Orthorhombic CsHSe from first principles

CsHSe was modelled from NaHSe (Ama2; itself a constructed crystal) by replacing Na by Cs.

PBEsol: plane-wave DFT (Quantum ESPRESSO), gave the structure
HSE06: hybrid DFT (VASP), at the PBEsol geometry
PET-MAD-S 1.6: machine-learned potential, relaxed for itself

Computing times, on virtual CPUs of a shared Intel Xeon server
Method | k-points | One run
PBEsol (Quantum ESPRESSO) | 3×5×5 | 2 min on 1 CPU
MGGAC (VASP) | 3×5×5 | not given
r2SCAN (VASP) | 3×5×5 | not given
HSE06 (VASP) | 2×3×3 | not given
RS-DDH (VASP) | 2×3×3 | not given
PET-MAD-S 1.6 | n/a | under 1 s on 1 CPU
One run is the wall time to compute the 6-atom cell from scratch, at fixed geometry with those k-points, plus any analysis of its bands, orbitals and charges, which differs between methods. One run of RS-DDH (VASP) leaves out the run for its permittivity.

An atom moved by 1.6 Å as the cell relaxed, so its bonds may not be those that it was built with. The cell's proportions changed by 105% as it relaxed.

data_CsHSe
_symmetry_space_group_name_H-M 'Ama2'
_symmetry_Int_Tables_number 40
_cell_length_a 9.414
_cell_length_b 9.251
_cell_length_c 4.321
_cell_angle_alpha 90
_cell_angle_beta 90
_cell_angle_gamma 90
loop_
_atom_site_label
_atom_site_fract_x
_atom_site_fract_y
_atom_site_fract_z
H1 0.25 0.2485 0.0568
Cs1 0 0 0.8814
Se1 0.25 0.1951 0.3828

At 0 K, PBEsol finds no imaginary vibration at the zone centre.

Property | Method and value
Band gap (eV) | PBEsol gives 2.62, HSE06 gives 3.80
Formation energy (eV/atom) | PBEsol gives −0.718, PET-MAD-S 1.6 gives −0.826
Volume per atom (Å³) | PBEsol gives 31.36, PET-MAD-S 1.6 gives 33.16
Mean static permittivity | PBEsol gives 6.6
Bulk modulus (GPa) | PBEsol gives 11, PET-MAD-S 1.6 gives 10
Harmonic-mean electron mass (m_e) | PBEsol gives 0.335

In PBEsol the gap is direct; the valence edge is mainly Se p; the conduction edge is mainly Cs s and Se s. MGGAC in the program VASP disagrees on the harmonic-mean electron mass, giving 0.557 m_e. LDA in the program GPAW disagrees on the volume per atom, giving 28.74 Å³.